Relaxed crystal structures

Gd6FeBi2 (P-62m), relaxed in r2SCAN:
{"group": "P-62m", "cell": {"a": 8.408, "c": 4.275}, "sites": [["Gd", "3f", 0.4113, 0, 0], ["Gd", "3g", 0.7651, 0, 0.5], ["Fe", "1a", 0, 0, 0], ["Bi", "2d", "1/3", "2/3", 0.5]]}

Gd6RuBi2 (P-62m), relaxed in r2SCAN:
{"group": "P-62m", "cell": {"a": 8.491, "c": 4.128}, "sites": [["Gd", "3f", 0.4025, 0, 0], ["Gd", "3g", 0.7639, 0, 0.5], ["Ru", "1a", 0, 0, 0], ["Bi", "2d", "1/3", "2/3", 0.5]]}

Gd (P63/mmc), relaxed in r2SCAN:
{"group": "P6_3/mmc", "cell": {"a": 3.639, "c": 5.908}, "sites": [["Gd", "2c", "1/3", "2/3", 0.25]]}
